Relaxed structures from a DFT study of an O vacancy near the interface of amorphous Al2O3 on amorphous In3GaZn2O8

They can include metastable forms and reference structures, such as a clean host or a free molecule. Learned potentials proposed many of the starting structures, and made any amorphous part.

A reaction's end (Al52Ga10HIn30O157Zn20, charge +1), relaxed in HSE06:
270
Lattice="11 0 0 0 11 0 0 0 26.1985" pbc="T T T"
O 0.349 10.189 0.182
In 8.309 3.549 0.346
O 7.519 9.535 0.279
In 2.582 3.847 0.573
O 5.609 7.198 0.622
Zn 3.578 0.534 0.776
Zn 6.826 0.274 0.853
O 9.296 5.252 0.908
Ga 5.744 5.296 1.034
In 3.54 7.569 1.047
O 1.39 7.854 1.115
In 9.396 9.259 1.064
O 6.002 3.257 1.203
In 0.134 6.163 1.22
O 3.87 5.313 1.403
Zn 0.008 2.546 1.55
O 3.298 9.811 1.681
O 9.146 2.384 1.833
Zn 1.364 9.825 1.915
O 3.353 2.167 1.952
O 1.062 4.098 2.106
O 9.366 7.643 2.402
O 5.868 0.341 2.532
O 0.853 0.927 2.524
Zn 8.53 5.793 2.6
O 8.911 10.63 2.619
O 6.594 5.662 2.733
In 5.431 2.338 2.97
O 3.999 7.408 3.112
Ga 2.346 1.629 3.434
Zn 4.037 5.273 3.397
O 0.602 6.654 3.428
Ga 10.403 0.211 3.501
In 4.274 9.647 3.505
O 0.306 9.545 3.643
Zn 8.867 2.71 3.699
O 9.501 4.543 3.891
Ga 10.238 7.873 4.003
O 6.162 9.071 3.969
In 0.758 4.644 4.076
Zn 2.347 7.24 4.195
In 7.334 10.757 4.192
O 3.395 0.388 4.318
O 7.176 1.998 4.268
O 4.675 3.71 4.291
In 6.331 7.098 4.256
O 1.76 2.801 4.717
O 10.109 1.446 4.816
O 2.631 5.429 4.85
O 8.39 7.07 4.942
O 2.931 8.787 5.224
Zn 1.155 9.475 5.458
O 8.856 9.988 5.565
In 9.107 5.258 5.803
O 10.808 7.94 5.79
O 5.113 6.82 5.91
O 6.21 0.153 6.025
In 3.283 3.819 6.028
Zn 4.142 0.29 6.116
O 0.149 4.756 6.11
Zn 0.528 2.688 6.244
In 6.521 2.264 6.254
O 7.19 4.514 6.25
O 4.44 2.162 6.59
In 9.782 0.411 6.736
In 8.875 8.247 6.84
Zn 0.446 6.446 7.044
In 3.864 8.071 7.029
O 0.701 10.539 6.98
H 7.42 4.226 7.152
Zn 5.707 5.586 7.196
O 10.108 2.314 7.502
O 1.95 2.858 7.632
O 9.456 6.284 7.622
O 4.213 10.06 7.63
O 1.762 7.647 7.803
O 7.091 8.495 7.783
O 4.19 4.55 7.938
In 6.431 10.483 8.048
Ga 0.866 9.283 8.299
O 8.467 0.188 8.417
In 3.89 2.409 8.63
In 8.037 2.34 8.688
O 10.136 8.88 8.805
O 5.909 1.432 8.921
O 6.624 5.606 8.876
O 4.317 7.629 9.056
In 0.35 2.879 9.161
Zn 8.602 5.432 9.217
In 6.524 7.692 9.652
O 9.349 3.71 9.769
Zn 2.248 7.363 9.8
O 1.857 9.457 9.834
In 3.978 9.918 9.839
O 3.275 0.907 9.915
O 10.919 1.012 10.046
In 4.7 5.228 9.977
O 6.056 9.739 10.069
O 1.779 3.664 10.393
O 8.488 6.999 10.444
Ga 10.104 7.855 10.382
In 9.238 10.901 10.354
Zn 1.568 0.295 10.637
O 4.554 3.215 10.579
O 0.507 6.747 10.609
O 7.983 1.541 10.842
Zn 5.915 1.657 10.863
O 3.149 6.24 11.095
O 5.908 6.375 11.3
Ga 2.976 2.736 11.552
O 9.855 9.338 11.56
In 9.093 2.931 11.929
In 1.381 5.229 11.881
O 3.697 9.456 11.997
O 2.05 1.277 12.249
Zn 7.747 6.36 12.211
O 10.792 3.898 12.447
In 4.463 7.404 12.358
O 5.359 1.172 12.634
O 7.889 4.479 12.664
O 2.891 4.027 12.848
O 6.164 8.512 12.834
Zn 5.491 10.282 12.792
O 9.994 1.306 13.252
Ga 9.888 8.847 13.357
Ga 0.816 1.393 13.575
O 8.637 7.499 13.569
In 2.433 9.382 13.655
O 0.601 8.31 13.761
O 0.852 5.598 14.022
O 3.343 7.473 14.032
Ga 5.905 1.917 14.214
Al 10.91 4.153 14.174
O 5.65 3.764 14.29
Al 7.465 4.137 14.338
O 7.712 2.336 14.441
Zn 3.831 4.373 14.4
O 1.335 10.912 14.544
In 7.103 8.521 14.646
O 0.894 2.811 14.741
O 6.362 10.507 14.691
O 9.399 9.874 14.842
Al 0.729 7.02 14.968
O 9.415 4.428 15.079
In 9.143 1.022 15.216
O 7.238 5.621 15.398
O 3.046 9.348 15.725
O 4.03 5.727 15.909
O 10.182 7.206 15.874
Al 3.612 7.596 15.869
O 5.237 1.537 15.958
Al 8.934 5.928 15.958
O 5.599 7.647 15.973
O 1.898 6.838 16.237
Al 6.148 0.049 16.332
O 2.99 3.486 16.28
Al 9.752 8.912 16.33
Al 1.803 10.492 16.253
Al 5.735 5.825 16.427
Al 1.195 2.604 16.51
O 8.058 8.442 16.646
O 10.357 2.036 16.7
Al 2.365 5.154 16.701
O 7.83 0.38 16.819
O 2.021 1.103 16.882
O 0.273 9.688 16.938
Al 4.526 2.841 16.965
O 0.629 4.287 17.038
O 5.703 4.16 17.27
Al 9.756 3.571 17.392
O 5.489 9.823 17.409
Al 6.513 8.248 17.511
O 8.874 5.155 17.556
O 8.022 2.881 17.841
O 3.83 7.739 17.865
O 6.599 6.391 17.99
Al 7.248 4.451 18.132
O 2.574 10.24 18.229
Al 4.069 9.391 18.345
Al 7.904 1.227 18.36
O 2.527 5.289 18.449
O 4.17 2.001 18.455
Al 2.512 1.109 18.712
Al 0.819 9.612 18.674
O 1.407 2.564 18.795
Al 2.681 6.952 18.94
Al 1.088 4.365 19.08
O 6.45 0.614 19.188
O 10.18 3.501 19.202
O 1.304 7.993 19.17
O 6.801 8.544 19.262
O 10.14 9.102 19.291
O 9.312 0.894 19.381
Al 10.869 1.858 19.531
O 0.033 5.748 19.496
O 0.77 0.21 19.554
Al 7.2 6.817 19.699
O 7.477 4.747 19.891
Al 10.647 7.445 19.922
Al 5.03 1.543 19.964
Al 9.415 5.053 19.973
O 8.909 6.82 20.027
O 4.516 9.383 20.139
Al 6.362 10.007 20.297
Al 9.465 10.367 20.273
O 3.319 0.878 20.419
O 3.433 6.799 20.527
O 1.859 4.315 20.875
O 5.921 6.42 20.881
O 5.852 2.861 20.955
O 7.955 10.229 21.082
O 0.436 1.922 21.268
Al 6.094 4.67 21.311
Al 4.816 7.798 21.267
Al 0.941 0.212 21.44
O 5.535 0.381 21.41
Al 3.765 10.475 21.505
Al 2.937 5.519 21.617
O 0.12 7.456 21.639
O 2.045 9.843 21.565
O 9.748 4.708 21.696
O 10.396 10.442 21.745
O 6.154 8.813 21.969
Al 1.385 3.113 22.064
O 4.353 4.615 22.22
Al 6.428 1.719 22.264
Al 1.676 8.175 22.384
Al 0.12 5.787 22.534
O 3.625 8.324 22.553
O 8.111 2.222 22.66
Al 7.548 9.571 22.661
O 7.141 4.835 22.825
O 1.902 6.346 22.769
Al 8.704 3.947 22.892
O 2.766 2.437 22.995
O 0.649 4.082 23.272
O 3.941 10.93 23.332
Al 10.448 10.046 23.439
O 0.982 0.451 23.456
Al 4.137 3.424 23.51
O 8.978 8.925 23.494
O 7.031 0.077 23.613
O 5.567 2.385 23.693
Al 2.618 0.905 23.884
O 0.726 8.839 23.861
O 10.078 5.976 23.956
O 5.032 6.496 24.1
Al 8.376 1.361 24.23
Al 6.56 5.777 24.234
Al 4.155 7.958 24.174
Al 5.384 10.838 24.362
O 9.255 3.49 24.541
Al 9.305 7.423 24.46
O 9.78 0.35 24.56
O 7.593 7.12 24.843
O 5.4 9.13 24.806
Al 10.964 4.082 24.871
Al 0.466 0.759 25.326
O 4.028 3.448 25.294
O 2.838 8.143 25.316
O 2.29 0.831 25.571
Al 5.691 2.646 25.62
O 6.574 4.614 25.578
Al 1.038 8.531 25.61
O 7.442 1.822 25.673
O 5.173 0.809 25.84
O 0.297 2.482 25.801
Al 6.565 8.232 25.801
O 1.075 5.061 25.864
O 10.264 7.883 25.873
